Relaxed structures: Fm-3m NaCl(100) on Immm Rb2PtS2(011)

10 cells of NaCl(100) on 7 of Rb2PtS2(011), with [011] along [31-1]; the film is strained by +4.6% and −3.6% in the plane and −0.1% along its normal. The learned potential PET-MAD placed the film on the substrate, for up to three pairs of terminations. DFT then relaxed up to 6 Å on each side of the interface, with the rest of the substrate held and the rest of the film rigid, and the same atoms of each slab alone.

The interface (70 Cl, 70 Na, 28 Pt, 56 Rb and 56 S atoms), relaxed in r2SCAN+rVV10:
280
Lattice="-5.4622 -6.0955 0 14.566 -12.191 0 0 0 53.76" pbc="T T F"
Rb 9.101 -16.62 6.528
Rb -0.003 -10.524 6.528
Rb 3.639 -10.524 6.528
Rb 7.28 -10.524 6.528
Rb 10.922 -10.524 6.528
Rb -1.824 -4.429 6.528
Rb 1.818 -4.429 6.528
S 7.278 -13.902 7.034
S 10.919 -13.902 7.034
S -1.826 -7.806 7.034
S 1.816 -7.806 7.034
S 5.457 -7.806 7.034
S 9.099 -7.806 7.034
S -0.005 -1.711 7.034
Pt 5.456 -13.007 8.266
Pt 9.098 -13.007 8.266
Pt 12.739 -13.007 8.266
Pt -3.648 -6.911 8.266
Pt -0.006 -6.911 8.266
Pt 3.635 -6.911 8.266
Pt 7.277 -6.911 8.266
S 9.098 -18.162 9.473
S 3.635 -12.067 9.473
S 7.277 -12.067 9.473
S 10.918 -12.067 9.473
S -1.827 -5.971 9.473
S 1.815 -5.971 9.473
S 5.456 -5.971 9.473
Rb 7.279 -15.4 10.092
Rb 10.921 -15.4 10.092
Rb 1.817 -9.305 10.092
Rb 5.459 -9.305 10.092
Rb 9.1 -9.305 10.092
Rb -0.004 -3.21 10.092
Rb 3.638 -3.21 10.092
Rb 5.462 -12.324 12.294
Rb 9.104 -12.324 12.294
Rb 12.745 -12.324 12.294
Rb -3.642 -6.228 12.294
Rb 0 -6.228 12.294
Rb 3.642 -6.228 12.294
Rb 7.283 -6.228 12.294
S 9.104 -15.657 12.866
S 0 -9.562 12.866
S 3.641 -9.562 12.866
S 7.283 -9.562 12.866
S 10.925 -9.562 12.866
S -1.821 -3.466 12.866
S 1.821 -3.466 12.866
Pt 7.283 -14.748 14.092
Pt 10.924 -14.748 14.092
Pt -1.821 -8.652 14.092
Pt 1.821 -8.652 14.092
Pt 5.462 -8.652 14.092
Pt 9.104 -8.652 14.092
Pt 0 -2.557 14.092
S 5.462 -13.838 15.318
S 9.104 -13.838 15.318
S 12.745 -13.838 15.318
S 0 -7.743 15.318
S 3.641 -7.743 15.318
S 7.283 -7.743 15.318
S 1.821 -1.647 15.318
Rb 9.104 -17.172 15.89
Rb 3.642 -11.077 15.89
Rb 7.283 -11.077 15.89
Rb 10.924 -11.077 15.89
Rb -1.821 -4.981 15.89
Rb 1.821 -4.981 15.89
Rb 5.462 -4.981 15.89
Rb 7.283 -14.093 18.127
Rb 10.924 -14.093 18.127
Rb -1.821 -7.997 18.127
Rb 1.821 -7.997 18.127
Rb 5.462 -7.997 18.127
Rb 9.104 -7.997 18.127
Rb 0 -1.902 18.127
S 1.821 -11.331 18.699
S 5.462 -11.331 18.699
S 9.104 -11.331 18.699
S 12.745 -11.331 18.699
S -3.641 -5.236 18.699
S 0 -5.236 18.699
S 3.642 -5.236 18.699
Pt 9.104 -16.517 19.925
Pt 0 -10.422 19.925
Pt 3.641 -10.422 19.925
Pt 7.283 -10.422 19.925
Pt 10.924 -10.422 19.925
Pt -1.821 -4.326 19.925
Pt 1.821 -4.326 19.925
S 7.283 -15.608 21.151
S 10.924 -15.608 21.151
S 1.821 -9.512 21.151
S 5.462 -9.512 21.151
S 9.104 -9.512 21.151
S 0 -3.417 21.151
S 3.641 -3.417 21.151
Rb 5.462 -12.846 21.723
Rb 9.104 -12.846 21.723
Rb 12.745 -12.846 21.723
Rb -3.641 -6.75 21.723
Rb 0 -6.75 21.723
Rb 3.641 -6.75 21.723
Rb 7.283 -6.75 21.723
Rb 9.111 -15.879 23.949
Rb 0.001 -9.783 23.948
Rb 10.912 -9.768 23.935
Rb 1.826 -3.702 23.933
Rb 3.653 -9.76 23.959
Rb 7.291 -9.773 23.978
Rb -1.821 -3.671 23.96
S 3.642 -13.064 24.547
S 7.286 -13.065 24.508
S 10.918 -13.089 24.51
S -1.844 -6.96 24.513
S 1.81 -7.016 24.514
S 5.499 -6.996 24.528
S 0.02 -0.904 24.536
Pt 12.745 -12.184 25.74
Pt 3.645 -6.113 25.739
Pt 1.828 -12.159 25.791
Pt 5.472 -12.178 25.779
Pt 9.108 -12.194 25.772
Pt -3.647 -6.096 25.804
Pt 0.004 -6.095 25.755
S 9.069 -17.436 27.046
S 3.667 -11.261 27.02
S 10.938 -11.276 26.98
S 1.839 -5.263 26.993
S -1.807 -5.201 27.036
S 5.432 -5.207 27.02
S 7.298 -11.362 27.071
Rb 7.275 -14.718 27.285
Rb -1.831 -8.579 27.347
Rb 0.041 -2.556 27.412
Rb 10.936 -14.62 27.51
Rb 1.831 -8.63 27.48
Rb 5.496 -8.541 27.484
Rb 9.101 -8.514 27.525
Na 13.073 -11.71 29.783
Na -1.439 -5.124 30.05
Na 7.392 -12.205 30.096
Cl -1.519 -2.287 30.272
Cl 7.476 -15.088 30.431
Cl 7.285 -9.455 30.379
Cl -1.266 -7.87 30.431
Cl 4.277 -7.349 30.396
Na 4.261 -4.603 30.371
Cl 4.554 -12.852 30.463
Cl 10.151 -12.174 30.522
Cl 1.617 -10.114 30.513
Cl -4.175 -5.331 30.547
Cl 1.412 -4.594 30.549
Na 4.385 -10.134 30.567
Na 7.199 -6.724 30.552
Na 10.17 -9.49 30.749
Na 1.5 -7.308 30.714
Na 10.231 -14.848 30.836
Na 1.359 -1.906 30.786
Cl 7.358 -12.362 33.211
Cl -1.385 -5.048 33.219
Cl 4.258 -4.465 33.229
Na 7.449 -15.122 33.297
Na 4.579 -12.7 33.292
Na 10.196 -12.083 33.307
Cl 13.001 -11.763 33.251
Na 1.599 -10.222 33.315
Cl 4.442 -9.956 33.284
Na 7.26 -9.636 33.275
Na -1.289 -7.789 33.294
Na 4.36 -7.207 33.285
Cl 7.174 -6.874 33.278
Na -4.218 -5.354 33.321
Na 1.407 -4.726 33.319
Na -1.475 -2.3 33.272
Cl 10.276 -14.813 33.415
Cl 10.077 -9.339 33.368
Cl 1.536 -7.476 33.355
Cl 1.352 -1.994 33.39
Cl 7.448 -15.114 36.085
Na 10.27 -14.81 36.085
Cl 4.535 -12.676 36.085
Na 7.357 -12.371 36.085
Cl 10.179 -12.067 36.085
Na 13.001 -11.762 36.085
Cl 1.622 -10.238 36.085
Na 4.444 -9.933 36.085
Cl 7.266 -9.629 36.085
Na 10.088 -9.324 36.085
Cl -1.292 -7.8 36.085
Na 1.531 -7.495 36.085
Cl 4.353 -7.19 36.085
Na 7.175 -6.886 36.085
Cl -4.205 -5.362 36.085
Na -1.383 -5.057 36.085
Cl 1.44 -4.752 36.085
Na 4.262 -4.447 36.085
Cl -1.474 -2.314 36.085
Na 1.349 -2.009 36.085
Na 7.448 -15.114 38.859
Cl 10.27 -14.81 38.859
Na 4.535 -12.676 38.859
Cl 7.357 -12.371 38.859
Na 10.179 -12.067 38.859
Cl 13.001 -11.762 38.859
Na 1.622 -10.238 38.859
Cl 4.444 -9.933 38.859
Na 7.266 -9.629 38.859
Cl 10.088 -9.324 38.859
Na -1.292 -7.8 38.859
Cl 1.531 -7.495 38.859
Na 4.353 -7.19 38.859
Cl 7.175 -6.886 38.859
Na -4.205 -5.362 38.859
Cl -1.383 -5.057 38.859
Na 1.44 -4.752 38.859
Cl 4.262 -4.447 38.859
Na -1.474 -2.314 38.859
Cl 1.349 -2.009 38.859
Cl 7.448 -15.114 41.633
Na 10.27 -14.81 41.633
Cl 4.535 -12.676 41.633
Na 7.357 -12.371 41.633
Cl 10.179 -12.067 41.633
Na 13.001 -11.762 41.633
Cl 1.622 -10.238 41.633
Na 4.444 -9.933 41.633
Cl 7.266 -9.629 41.633
Na 10.088 -9.324 41.633
Cl -1.292 -7.8 41.633
Na 1.531 -7.495 41.633
Cl 4.353 -7.19 41.633
Na 7.175 -6.886 41.633
Cl -4.205 -5.362 41.633
Na -1.383 -5.057 41.633
Cl 1.44 -4.752 41.633
Na 4.262 -4.447 41.633
Cl -1.474 -2.314 41.633
Na 1.349 -2.009 41.633
Na 7.461 -15.107 44.424
Cl 10.271 -14.808 44.395
Na 4.548 -12.669 44.424
Cl 7.358 -12.37 44.395
Na 10.192 -12.059 44.424
Cl 13.002 -11.76 44.395
Na 1.635 -10.231 44.424
Cl 4.445 -9.931 44.395
Na 7.279 -9.621 44.424
Cl 10.089 -9.322 44.395
Na -1.279 -7.793 44.424
Cl 1.531 -7.493 44.395
Na 4.366 -7.183 44.424
Cl 7.176 -6.884 44.395
Na -4.192 -5.354 44.424
Cl -1.382 -5.055 44.395
Na 1.452 -4.745 44.424
Cl 4.262 -4.446 44.395
Na -1.461 -2.307 44.424
Cl 1.349 -2.007 44.395
Na 10.275 -14.807 47.127
Na 7.361 -12.369 47.127
Na 13.006 -11.759 47.127
Na 4.448 -9.931 47.127
Na 10.093 -9.321 47.127
Na 1.535 -7.493 47.127
Na 7.179 -6.883 47.127
Na -1.378 -5.054 47.127
Na 4.266 -4.445 47.127
Na 1.353 -2.007 47.127
Cl 7.452 -15.114 47.232
Cl 4.538 -12.675 47.232
Cl 10.183 -12.066 47.232
Cl 1.625 -10.237 47.232
Cl 7.269 -9.628 47.232
Cl -1.288 -7.799 47.232
Cl 4.356 -7.189 47.232
Cl -4.201 -5.361 47.232
Cl 1.443 -4.751 47.232
Cl -1.47 -2.313 47.232

The strained slab of Fm-3m NaCl(100) alone (70 Cl and 70 Na atoms), relaxed in r2SCAN+rVV10:
140
Lattice="-5.4622 -6.0955 0 14.566 -12.191 0 0 0 30.24" pbc="T T F"
Cl 10.183 -12.071 6.749
Cl 7.45 -15.12 6.752
Cl 4.543 -12.676 6.751
Cl 1.628 -10.243 6.752
Cl 7.279 -9.63 6.752
Cl -1.288 -7.804 6.751
Cl 4.358 -7.196 6.751
Cl -4.2 -5.366 6.753
Cl 1.443 -4.757 6.752
Cl -1.471 -2.319 6.754
Na 10.275 -14.813 6.856
Na 7.364 -12.375 6.859
Na 13 -11.765 6.858
Na 4.451 -9.936 6.857
Na 10.084 -9.323 6.859
Na 1.532 -7.499 6.859
Na 7.181 -6.891 6.858
Na -1.381 -5.061 6.859
Na 4.269 -4.455 6.856
Na 1.352 -2.01 6.858
Na 7.45 -15.123 9.548
Na 4.54 -12.681 9.549
Na 10.179 -12.07 9.547
Na 1.629 -10.241 9.546
Na 7.273 -9.633 9.549
Na -1.29 -7.807 9.547
Na 4.359 -7.195 9.547
Na -4.203 -5.364 9.548
Na -1.472 -2.32 9.549
Cl 10.273 -14.815 9.583
Cl 7.362 -12.378 9.583
Cl 13.003 -11.768 9.583
Cl 4.45 -9.937 9.582
Cl 10.091 -9.328 9.584
Cl 1.532 -7.501 9.584
Cl 7.181 -6.891 9.582
Cl -1.381 -5.062 9.582
Na 1.442 -4.756 9.55
Cl 4.27 -4.453 9.583
Cl 1.352 -2.015 9.582
Cl 7.451 -15.12 12.344
Na 10.273 -14.815 12.344
Cl 4.537 -12.681 12.344
Na 7.36 -12.377 12.344
Cl 10.182 -12.072 12.344
Na 13.004 -11.767 12.344
Cl 1.624 -10.243 12.344
Na 4.446 -9.939 12.344
Cl 7.269 -9.634 12.344
Na 10.091 -9.329 12.344
Cl -1.289 -7.805 12.344
Na 1.533 -7.5 12.344
Cl 4.355 -7.196 12.344
Na 7.178 -6.891 12.344
Cl -4.202 -5.367 12.344
Na -1.38 -5.062 12.344
Cl 1.442 -4.757 12.344
Na 4.264 -4.453 12.344
Cl -1.471 -2.319 12.344
Na 1.351 -2.014 12.344
Na 7.451 -15.12 15.118
Cl 10.273 -14.815 15.118
Na 4.537 -12.681 15.118
Cl 7.36 -12.377 15.118
Na 10.182 -12.072 15.118
Cl 13.004 -11.767 15.118
Na 1.624 -10.243 15.118
Cl 4.446 -9.939 15.118
Na 7.269 -9.634 15.118
Cl 10.091 -9.329 15.118
Na -1.289 -7.805 15.118
Cl 1.533 -7.5 15.118
Na 4.355 -7.196 15.118
Cl 7.178 -6.891 15.118
Na -4.202 -5.367 15.118
Cl -1.38 -5.062 15.118
Na 1.442 -4.757 15.118
Cl 4.264 -4.453 15.118
Na -1.471 -2.319 15.118
Cl 1.351 -2.014 15.118
Cl 7.451 -15.12 17.892
Na 10.273 -14.815 17.892
Cl 4.537 -12.681 17.892
Na 7.36 -12.377 17.892
Cl 10.182 -12.072 17.892
Na 13.004 -11.767 17.892
Cl 1.624 -10.243 17.892
Na 4.446 -9.939 17.892
Cl 7.269 -9.634 17.892
Na 10.091 -9.329 17.892
Cl -1.289 -7.805 17.892
Na 1.533 -7.5 17.892
Cl 4.355 -7.196 17.892
Na 7.178 -6.891 17.892
Cl -4.202 -5.367 17.892
Na -1.38 -5.062 17.892
Cl 1.442 -4.757 17.892
Na 4.264 -4.453 17.892
Cl -1.471 -2.319 17.892
Na 1.351 -2.014 17.892
Na 7.463 -15.112 20.683
Cl 10.273 -14.813 20.654
Na 4.55 -12.674 20.683
Cl 7.36 -12.375 20.654
Na 10.194 -12.065 20.683
Cl 13.005 -11.765 20.654
Na 1.637 -10.236 20.683
Cl 4.447 -9.937 20.654
Na 7.281 -9.626 20.683
Cl 10.091 -9.327 20.654
Na -1.276 -7.798 20.683
Cl 1.534 -7.498 20.654
Na 4.368 -7.188 20.683
Cl 7.178 -6.889 20.654
Na -4.189 -5.36 20.683
Cl -1.379 -5.06 20.654
Na 1.455 -4.75 20.683
Cl 4.265 -4.451 20.654
Na -1.458 -2.312 20.683
Cl 1.352 -2.013 20.654
Na 10.277 -14.812 23.386
Na 7.364 -12.374 23.386
Na 13.008 -11.765 23.386
Na 4.451 -9.936 23.386
Na 10.095 -9.326 23.386
Na 1.538 -7.498 23.386
Na 7.182 -6.888 23.386
Na -1.376 -5.06 23.386
Na 4.269 -4.45 23.386
Na 1.356 -2.012 23.386
Cl 7.454 -15.119 23.491
Cl 4.541 -12.681 23.491
Cl 10.185 -12.071 23.491
Cl 1.628 -10.242 23.491
Cl 7.272 -9.633 23.491
Cl -1.286 -7.804 23.491
Cl 4.359 -7.195 23.491
Cl -4.199 -5.366 23.491
Cl 1.446 -4.756 23.491
Cl -1.468 -2.318 23.491
